Relaxed surfaces of BaLa2O2 (I4/mmm)

Miller indices refer to the conventional cell with roughly a = 4.2 Å, c = 18.9 Å. A slab's termination, or an adsorbate's site, needn't be the most stable one. Unless it was free, the lattice is the bulk crystal's, which may come from another functional.

A (001) slab (2 Ba, 4 La and 4 O atoms, net moment 0.3 μB), relaxed in RPBE with the first 5 atoms held:
10
Lattice="4.2895 0 0 0 4.2895 0 0 0 31.1851" pbc="T T F"
Ba 0 0 13.769
La 2.145 2.145 17.416
O 2.145 0 18.527
O 0 2.145 18.527
La 0 0 19.638
La 0 0 7.931
O 2.145 0 9.023
O 0 2.145 9.023
La 2.145 2.145 10.14
Ba 2.145 2.145 23.258

A (001) slab with N added as an adsorbate (4 Ba, 8 La, 1 N and 8 O atoms, net moment 1 μB), relaxed in RPBE with the first 12 atoms held:
21
Lattice="4.2895 4.2895 0 -4.2895 4.2895 0 0 0 31.1851" pbc="T T F"
Ba -2.145 2.145 6.677
Ba 2.145 2.145 6.677
La 0 0 10.297
La 0 4.289 10.297
O 0 2.145 11.408
O -2.145 4.289 11.408
O 2.145 4.289 11.408
O 0 6.434 11.408
La -2.145 2.145 12.519
La 2.145 2.145 12.519
Ba 0 0 16.166
Ba 0 4.289 16.166
La -2.029 6.421 20.135
La 2.029 6.421 20.135
O 0 2.13 20.669
O -2.145 4.275 21.19
O 2.145 4.275 21.19
O 0 6.419 21.162
La 0 0.3 22.427
La 0 3.962 22.426
N 0 2.13 23.552

A (001) slab with N added as an adsorbate (4 Ba, 8 La, 1 N and 8 O atoms, net moment 1.2 μB), relaxed in RPBE with the first 18 atoms held:
21
Lattice="4.2895 4.2895 0 -4.2895 4.2895 0 0 0 31.1851" pbc="T T F"
La 0 0 6.681
La 0 4.289 6.681
O 0 2.145 7.773
O -2.145 4.289 7.773
O 2.145 4.289 7.773
O 0 6.434 7.773
La -2.145 2.145 8.89
La 2.145 2.145 8.89
Ba 0 0 12.519
Ba 0 4.289 12.519
La -2.145 2.145 16.166
La 2.145 2.145 16.166
O 0 2.145 17.277
O -2.145 4.289 17.277
O 2.145 4.289 17.277
O 0 6.434 17.277
La 0 0 18.388
La 0 4.289 18.388
N 0 7.738 20.63
Ba -2.351 2.513 21.686
Ba 2.351 2.513 21.686

A (001) slab (4 Ba, 8 La and 8 O atoms, net moment 3.5 μB), relaxed in RPBE with the first 12 atoms held:
20
Lattice="4.2895 4.2895 0 -4.2895 4.2895 0 0 0 31.1851" pbc="T T F"
Ba -2.145 2.145 6.677
Ba 2.145 2.145 6.677
La 0 0 10.297
La 0 4.289 10.297
O 0 2.145 11.408
O -2.145 4.289 11.408
O 2.145 4.289 11.408
O 0 6.434 11.408
La -2.145 2.145 12.519
La 2.145 2.145 12.519
Ba 0 0 16.166
Ba 0 4.289 16.166
La -2.142 6.424 20.035
La 2.142 6.424 20.035
O 0 2.134 21.153
O -2.145 4.279 21.162
O 2.145 4.279 21.162
O 0 6.424 21.163
La 0 4.276 22.254
La 0 8.572 22.254

A (107) slab (10 Ba, 20 La and 20 O atoms), relaxed in r2SCAN:
50
Lattice="4.2291 0 0 0 35.1658 0 0 0 26.0717" pbc="T T F"
La 2.115 14.352 8.179
O 2.115 16.646 8.16
La 0 31.935 8.179
O 0 34.229 8.16
Ba 0 7.404 8.407
Ba 2.115 24.986 8.407
La 0 17.242 8.928
La 2.115 34.825 8.928
O 0 14.888 9.014
O 2.115 32.47 9.014
O 2.115 13.183 10.184
O 0 30.766 10.184
La 2.115 10.797 10.467
La 0 28.38 10.467
Ba 0 3.616 10.694
Ba 2.115 21.199 10.694
La 0 13.802 11.216
La 2.115 31.385 11.216
O 0 11.434 11.37
O 2.115 29.017 11.37
O 2.115 9.682 12.518
O 0 27.265 12.518
La 2.115 7.294 12.566
La 0 24.877 12.566
Ba 0 0 13.036
Ba 2.115 17.583 13.036
La 0 10.289 13.505
La 2.115 27.872 13.505
O 0 7.901 13.554
O 2.115 25.483 13.554
O 2.115 6.149 14.702
O 0 23.732 14.702
La 2.115 3.781 14.856
La 0 21.364 14.856
Ba 2.115 13.967 15.377
Ba 0 31.55 15.377
La 0 6.786 15.604
La 2.115 24.369 15.604
O 0 4.4 15.887
O 2.115 21.982 15.887
La 2.115 0.34 17.144
O 2.115 2.695 17.058
La 0 17.923 17.144
O 0 20.278 17.058
Ba 2.115 10.179 17.665
Ba 0 27.762 17.665
O 0 0.937 17.912
La 0 3.23 17.893
O 2.115 18.52 17.912
La 2.115 20.813 17.893

A (102) slab (6 Ba, 12 La and 12 O atoms), relaxed in r2SCAN:
30
Lattice="4.2291 0 0 0 20.7795 0 0 0 26.3682" pbc="T T F"
La 2.115 2.137 8.019
O 0 2.914 8.393
Ba 0 18.881 8.369
O 0 13.823 8.571
La 2.115 14.731 8.858
La 0 11.892 9.866
Ba 2.115 7.762 10.122
O 2.115 2.481 10.282
O 2.115 12.846 10.275
La 0 3.523 10.663
La 2.115 0.617 11.816
O 0 1.662 12.185
O 0 12.11 12.211
Ba 0 17.183 12.341
La 2.115 13.168 12.681
La 0 10.252 13.689
Ba 2.115 6.242 14.022
O 2.115 0.98 14.183
O 2.115 11.311 14.16
La 0 2.024 14.552
La 2.115 19.898 15.703
O 0 0.161 16.085
O 0 10.575 16.096
Ba 0 15.659 16.243
La 2.115 11.528 16.504
La 0 8.689 17.509
O 2.115 9.597 17.8
Ba 2.115 4.542 17.997
O 2.115 20.502 17.975
La 0 0.5 18.349

A (217) slab (14 Ba, 28 La and 28 O atoms), relaxed in r2SCAN with the first 26 atoms held:
70
Lattice="9.4566 0 0 1.8913 23.1414 0 0 0 26.4062" pbc="T T F"
La 0.946 6.761 11.255
La 1.891 18.332 11.255
O 8.511 8.22 11.39
O 9.457 19.791 11.39
O 1.891 8.761 12.166
O 2.837 20.332 12.166
La 9.457 10.22 12.301
La 10.402 21.79 12.301
Ba 7.565 3.246 12.554
Ba 8.511 14.817 12.554
La 6.62 7.843 12.806
La 7.565 19.414 12.806
O 4.728 9.302 12.941
O 5.674 20.873 12.941
O 7.565 9.843 13.717
O 8.511 21.414 13.717
La 5.674 11.302 13.853
La 6.62 22.872 13.853
Ba 3.783 4.328 14.105
Ba 4.728 15.899 14.105
La 2.837 8.925 14.357
La 3.783 20.496 14.357
O 0.946 10.384 14.493
O 1.891 21.955 14.493
O 3.783 10.925 15.268
O 4.728 22.496 15.268
Ba 9.455 0.258 8.123
Ba 10.4 11.829 8.123
La 8.287 4.578 8.54
O 6.58 5.985 8.498
La 9.233 16.148 8.54
O 7.525 17.556 8.498
O 9.255 6.412 9.237
La 7.589 8 9.232
O 10.201 17.983 9.237
La 8.535 19.57 9.232
Ba 5.461 1.116 9.334
Ba 6.406 12.687 9.334
La 4.721 5.715 9.868
La 5.667 17.286 9.868
O 2.973 7.088 10.104
O 3.919 18.659 10.104
O 5.703 7.767 10.592
O 6.648 19.338 10.592
La 3.743 9.144 10.769
La 4.689 20.715 10.769
Ba 1.795 2.167 11.213
Ba 2.74 13.738 11.213
La 0.898 0.819 15.54
La 1.844 12.39 15.54
Ba 9.562 5.485 15.75
Ba 10.507 17.055 15.75
La 8.508 9.99 15.881
La 9.454 21.561 15.881
O 6.606 11.428 16.029
O 7.551 22.999 16.029
O 8.356 0.438 16.653
O 9.302 12.009 16.653
La 6.631 1.86 16.88
La 7.577 13.43 16.88
Ba 5.504 6.537 17.231
Ba 6.45 18.108 17.231
La 4.76 11.063 17.4
La 5.705 22.634 17.4
O 2.099 1.041 17.552
O 3.045 12.612 17.552
O 4.786 1.479 18.223
O 5.732 13.05 18.223
La 3.066 2.838 18.271
La 4.011 14.408 18.271

A (101) slab (6 Ba, 12 La and 12 O atoms), relaxed in r2SCAN:
30
Lattice="4.2291 0 0 0 19.4456 0 0 0 28.1837" pbc="T T F"
Ba 2.115 8.641 8.128
O 2.115 3.833 9.16
O 0 13.453 9.181
La 2.115 14.265 9.231
La 0 4.776 9.278
La 2.115 2.2 10.808
La 0 11.744 10.802
O 0 3.218 11.035
O 2.115 12.838 11.016
Ba 0 17.539 11.753
Ba 2.115 7.755 12.267
O 2.115 2.843 13.084
O 0 12.517 13.066
La 2.115 13.608 13.302
La 0 3.929 13.358
La 2.115 1.198 14.822
La 0 10.962 14.877
O 0 2.283 15.096
O 2.115 12.053 15.113
Ba 0 16.816 15.913
Ba 2.115 7.033 16.427
O 2.115 1.907 17.145
O 0 11.731 17.163
La 0 2.925 17.373
La 2.115 12.826 17.377
La 2.115 0.349 18.901
O 0 1.292 19.02
La 0 10.307 18.952
O 2.115 11.118 18.996
Ba 0 15.927 20.051

A (112) slab (8 Ba, 16 La and 16 O atoms), relaxed in r2SCAN:
40
Lattice="5.9809 0 0 0 19.9002 0 0 0 26.5362" pbc="T T F"
La 0 7.31 8.16
La 0 17.26 8.16
Ba 2.99 0.795 9.104
O 1.363 5.912 9.083
O 4.618 5.912 9.083
Ba 2.99 10.745 9.104
O 1.363 15.862 9.083
O 4.618 15.862 9.083
La 0 4.321 10.113
La 0 14.271 10.113
La 2.99 6.438 10.633
La 2.99 16.388 10.633
O 1.487 4.932 11.848
O 4.494 4.932 11.848
O 1.487 14.882 11.848
O 4.494 14.882 11.848
Ba 0 9.884 11.897
Ba 0 19.834 11.897
La 2.99 3.455 12.934
La 2.99 13.405 12.934
La 0 5.596 13.602
La 0 15.546 13.602
Ba 2.99 9.118 14.639
Ba 2.99 19.068 14.639
O 1.503 4.119 14.689
O 4.478 4.119 14.689
O 1.503 14.069 14.689
O 4.478 14.069 14.689
La 0 2.613 15.903
La 0 12.563 15.903
La 2.99 4.73 16.423
La 2.99 14.68 16.423
Ba 0 8.256 17.432
Ba 0 18.206 17.432
O 1.627 3.139 17.453
O 4.354 3.139 17.453
O 1.627 13.09 17.453
O 4.354 13.09 17.453
La 2.99 1.741 18.376
La 2.99 11.692 18.376

A (118) slab (12 Ba, 24 La and 24 O atoms, net moment 1.2 μB), relaxed in r2SCAN:
60
Lattice="5.9809 0 0 0 30.5382 0 0 0 26.9517" pbc="T T F"
Ba 0 3.665 7.836
La 0 8.182 8.933
La 2.99 23.308 8.858
O 1.629 25.175 8.879
O 4.352 25.175 8.879
La 2.99 26.874 8.879
O 1.377 10.063 9.055
O 4.603 10.063 9.055
La 0 11.748 9.144
Ba 2.99 1.058 9.789
Ba 0 16.562 9.791
La 0 24.757 10.491
O 1.496 7.605 10.628
O 4.485 7.605 10.628
La 2.99 9.543 10.643
O 1.51 22.816 10.582
O 4.471 22.816 10.582
La 2.99 5.744 10.728
La 0 20.999 10.768
Ba 0 29.311 11.62
Ba 2.99 14.028 11.852
O 1.493 5.315 12.532
O 4.487 5.315 12.532
La 0 7.171 12.472
O 1.496 20.599 12.539
O 4.485 20.599 12.539
La 2.99 22.465 12.483
La 0 3.441 12.576
La 2.99 18.717 12.629
Ba 2.99 27.094 13.361
Ba 0 11.766 13.594
O 1.498 3.036 14.411
O 4.483 3.036 14.411
La 2.99 4.898 14.361
O 1.493 18.299 14.449
O 4.488 18.299 14.449
La 0 20.182 14.358
La 2.99 1.174 14.485
La 0 16.434 14.499
Ba 0 24.885 15.108
Ba 2.99 9.507 15.368
La 0 2.614 16.208
La 2.99 17.907 16.221
O 1.494 0.761 16.334
O 4.486 0.761 16.334
La 0 29.362 16.325
O 1.482 16.086 16.406
O 4.499 16.086 16.406
La 2.99 14.157 16.455
Ba 2.99 22.349 17.189
Ba 0 7.228 17.298
La 2.99 27.16 17.806
O 1.612 28.845 17.917
O 4.369 28.845 17.917
La 2.99 0.176 18.028
La 0 12.002 18.052
O 1.37 13.691 18.064
O 4.611 13.691 18.064
La 0 15.559 18.115
Ba 2.99 4.577 19.139

A (215) slab (14 Ba, 28 La and 28 O atoms), relaxed in r2SCAN:
70
Lattice="9.4566 0 0 0 21.2055 0 0 0 27.4983" pbc="T T F"
La 4.528 1.305 8.099
La 9.256 11.908 8.099
O 2.798 2.599 8.376
O 7.526 13.202 8.376
Ba 6.828 8.123 8.71
Ba 2.099 18.726 8.71
O 5.473 2.949 9.126
O 0.744 13.552 9.126
La 3.774 4.478 9.482
La 8.502 15.081 9.482
La 0.958 2.033 9.699
La 5.686 12.636 9.699
O 8.681 3.403 10.122
O 3.952 14.005 10.122
Ba 2.853 8.966 10.282
Ba 7.581 19.569 10.282
O 1.924 3.914 10.797
O 6.652 14.517 10.797
La 6.678 2.879 11.135
La 1.95 13.482 11.135
La 9.451 5.29 11.179
La 4.722 15.893 11.179
O 4.736 4.329 11.597
O 0.008 14.932 11.597
Ba 8.475 9.874 12.062
Ba 3.747 20.477 12.062
O 7.563 4.703 12.491
O 2.834 15.306 12.491
La 5.695 6.134 12.815
La 0.967 16.737 12.815
La 2.86 3.678 12.972
La 7.588 14.281 12.972
O 0.938 5.076 13.344
O 5.666 15.679 13.344
Ba 0 0 13.749
Ba 4.728 10.603 13.749
O 3.79 5.526 14.155
O 8.519 16.129 14.155
La 1.869 6.925 14.527
La 6.597 17.527 14.527
La 8.49 4.469 14.683
La 3.762 15.072 14.683
O 6.622 5.9 15.007
O 1.894 16.502 15.007
Ba 5.71 0.728 15.436
Ba 0.981 11.331 15.436
O 9.448 6.274 15.901
O 4.72 16.877 15.901
La 4.734 5.312 16.319
La 0.006 15.915 16.319
La 7.507 7.724 16.364
La 2.779 18.327 16.364
O 2.804 6.689 16.701
O 7.533 17.291 16.701
Ba 1.876 1.637 17.216
Ba 6.604 12.24 17.216
O 5.504 7.2 17.376
O 0.776 17.803 17.376
La 3.771 8.57 17.799
La 8.499 19.173 17.799
La 0.954 6.125 18.016
La 5.683 16.728 18.016
O 8.712 7.653 18.372
O 3.984 18.256 18.372
Ba 7.357 2.479 18.788
Ba 2.629 13.082 18.788
O 1.931 8.003 19.122
O 6.659 18.606 19.122
La 0.201 9.298 19.4
La 4.929 19.901 19.4

A (116) slab (10 Ba, 20 La and 20 O atoms), relaxed in r2SCAN:
50
Lattice="5.9809 0 0 0 26.1186 0 0 0 25.1283" pbc="T T F"
La 0 3.369 8.145
La 0 16.428 8.144
Ba 0 8.254 8.169
Ba 0 21.314 8.169
O 1.373 1.688 8.355
O 4.608 1.688 8.355
O 1.373 14.747 8.355
O 4.608 14.747 8.355
La 0 12.887 8.545
La 0 25.946 8.545
La 2.99 1.45 9.996
La 2.99 14.509 9.996
O 1.487 12.604 10.331
O 4.494 12.604 10.331
O 1.487 25.664 10.331
O 4.494 25.664 10.331
Ba 2.99 6.115 10.528
Ba 2.99 19.174 10.528
La 2.99 10.792 10.712
La 2.99 23.851 10.712
La 0 12.467 12.222
La 0 25.526 12.222
Ba 0 4.109 12.564
O 1.503 10.638 12.564
O 4.477 10.638 12.564
Ba 0 17.168 12.564
O 1.503 23.698 12.564
O 4.477 23.698 12.564
La 0 8.809 12.906
La 0 21.869 12.906
La 2.99 10.485 14.416
La 2.99 23.544 14.416
Ba 2.99 2.102 14.6
Ba 2.99 15.162 14.6
O 1.487 8.672 14.797
O 4.494 8.672 14.797
O 1.487 21.732 14.797
O 4.494 21.732 14.797
La 2.99 6.767 15.132
La 2.99 19.827 15.132
La 0 8.39 16.584
La 0 21.449 16.584
O 1.373 6.529 16.773
O 4.608 6.529 16.773
O 1.373 19.589 16.773
O 4.608 19.589 16.773
La 0 4.848 16.984
Ba 0 13.022 16.96
La 0 17.908 16.984
Ba 0 26.082 16.96

A (116) slab (10 Ba, 20 La and 20 O atoms), relaxed in r2SCAN:
50
Lattice="5.9809 0 0 0 26.1186 0 0 0 25.1283" pbc="T T F"
La 0 3.38 8.145
La 0 16.439 8.145
Ba 0 8.171 8.219
Ba 0 21.23 8.219
O 1.376 1.698 8.362
O 4.605 1.698 8.362
O 1.376 14.757 8.362
O 4.605 14.757 8.362
La 0 12.897 8.563
La 0 25.957 8.563
La 2.99 1.462 10.013
La 2.99 14.521 10.013
O 1.493 12.609 10.327
O 4.488 12.609 10.327
O 1.493 25.669 10.327
O 4.488 25.669 10.327
Ba 2.99 6.063 10.507
Ba 2.99 19.122 10.507
La 2.99 10.782 10.72
La 2.99 23.841 10.72
La 0 12.469 12.231
La 0 25.528 12.231
Ba 0 4.109 12.564
O 1.5 10.638 12.564
O 4.48 10.638 12.564
Ba 0 17.168 12.564
O 1.5 23.698 12.564
O 4.48 23.698 12.564
La 0 8.808 12.898
La 0 21.867 12.898
La 2.99 10.495 14.408
La 2.99 23.554 14.408
Ba 2.99 2.155 14.621
Ba 2.99 15.214 14.621
O 1.493 8.667 14.801
O 4.488 8.667 14.801
O 1.493 21.726 14.801
O 4.488 21.726 14.801
La 2.99 6.756 15.115
La 2.99 19.815 15.115
La 0 8.379 16.565
La 0 21.439 16.565
O 1.376 6.52 16.766
O 4.605 6.52 16.766
O 1.376 19.579 16.766
O 4.605 19.579 16.766
Ba 0 0.047 16.909
Ba 0 13.106 16.909
La 0 4.837 16.984
La 0 17.897 16.984

A (118) slab (12 Ba, 24 La and 24 O atoms, net moment 0.4 μB), relaxed in r2SCAN with the first 20 atoms held:
60
Lattice="5.9809 0 0 0 30.5382 0 0 0 26.0752" pbc="T T F"
La 2.99 2.432 11.617
La 0 17.701 11.617
O 1.495 0.565 11.67
O 4.486 0.565 11.67
La 0 13.967 11.723
O 1.495 15.834 11.67
O 4.486 15.834 11.67
La 2.99 29.236 11.723
Ba 2.99 7.028 12.599
Ba 0 22.297 12.599
La 0 0.089 13.476
O 1.495 13.491 13.529
O 4.486 13.491 13.529
La 2.99 15.358 13.476
O 1.495 28.76 13.529
O 4.486 28.76 13.529
La 2.99 11.625 13.581
La 0 26.894 13.581
Ba 0 4.685 14.458
Ba 2.99 19.955 14.458
La 2.99 3.39 8.039
La 0 18.632 8.022
O 1.618 5.24 8.122
O 4.363 5.24 8.122
O 1.368 20.484 8.094
O 4.612 20.484 8.094
La 2.99 6.945 8.243
La 0 22.19 8.168
Ba 0 27.191 8.704
Ba 2.99 11.814 8.846
O 1.506 2.817 9.741
O 4.474 2.817 9.741
La 0 4.772 9.723
O 1.486 18.08 9.736
O 4.495 18.08 9.736
La 2.99 20.022 9.693
La 0 0.992 9.899
La 2.99 16.255 9.898
Ba 2.99 24.643 10.778
Ba 0 9.212 10.88
La 0 13.08 15.334
La 2.99 28.322 15.325
O 1.5 11.216 15.439
O 4.481 11.216 15.439
O 1.49 26.471 15.444
O 4.491 26.471 15.444
La 0 9.287 15.534
La 2.99 24.534 15.506
Ba 0 17.716 16.156
Ba 2.99 2.44 16.304
O 1.618 8.842 17.146
O 4.362 8.842 17.146
La 0 22.379 17.083
O 1.374 24.066 17.107
O 4.607 24.066 17.107
La 2.99 7.167 17.178
La 2.99 10.736 17.163
La 0 25.951 17.156
Ba 2.99 15.21 18.191
Ba 0 30.427 18.245

A (110) slab (8 Ba, 16 La and 16 O atoms), relaxed in r2SCAN:
40
Lattice="5.9809 0 0 0 18.9801 0 0 0 27.7618" pbc="T T F"
Ba 2.99 9.49 7.839
La 0 5.902 8.195
La 0 13.078 8.195
O 1.373 4.836 9.48
O 4.608 4.836 9.48
O 1.373 14.145 9.48
O 4.608 14.145 9.48
Ba 2.99 0 10.737
La 2.99 5.814 10.817
Ba 0 9.49 10.843
La 2.99 13.167 10.817
La 0 3.617 10.929
La 0 15.363 10.929
O 1.491 4.703 12.405
O 4.49 4.703 12.405
O 1.491 14.278 12.405
O 4.49 14.278 12.405
Ba 0 0 13.81
La 2.99 3.621 13.888
La 0 5.87 13.873
Ba 2.99 9.49 13.947
La 0 13.11 13.873
La 2.99 15.359 13.888
O 1.499 4.788 15.356
O 4.482 4.788 15.356
O 1.499 14.192 15.356
O 4.482 14.192 15.356
La 2.99 5.874 16.832
La 2.99 13.106 16.832
Ba 2.99 0 16.916
La 0 3.677 16.944
La 0 15.303 16.944
Ba 0 9.49 17.019
O 1.617 4.655 18.281
O 4.364 4.655 18.281
O 1.617 14.325 18.281
O 4.364 14.325 18.281
La 2.99 3.589 19.566
La 2.99 15.391 19.566
Ba 0 0 19.919

A (101) slab (6 Ba, 12 La and 12 O atoms), relaxed in r2SCAN:
30
Lattice="4.2291 0 0 0 19.4456 0 0 0 26.6064" pbc="T T F"
La 2.115 3.754 8.044
La 0 13.476 8.044
O 0 4.58 8.259
O 2.115 14.302 8.259
Ba 2.115 9.664 9.179
Ba 0 19.387 9.179
O 2.115 4.506 10.21
O 0 14.229 10.21
La 0 5.606 10.382
La 2.115 15.329 10.382
La 2.115 3.009 12.082
La 0 12.732 12.082
O 0 4.106 12.245
O 2.115 13.829 12.245
Ba 2.115 8.803 13.303
Ba 0 18.526 13.303
O 2.115 3.777 14.362
O 0 13.5 14.362
La 0 4.874 14.524
La 2.115 14.597 14.524
La 2.115 2.277 16.224
La 0 12 16.224
O 0 3.377 16.396
O 2.115 13.1 16.396
Ba 2.115 7.942 17.427
Ba 0 17.665 17.427
O 2.115 3.304 18.347
O 0 13.026 18.347
La 0 4.13 18.562
La 2.115 13.852 18.562
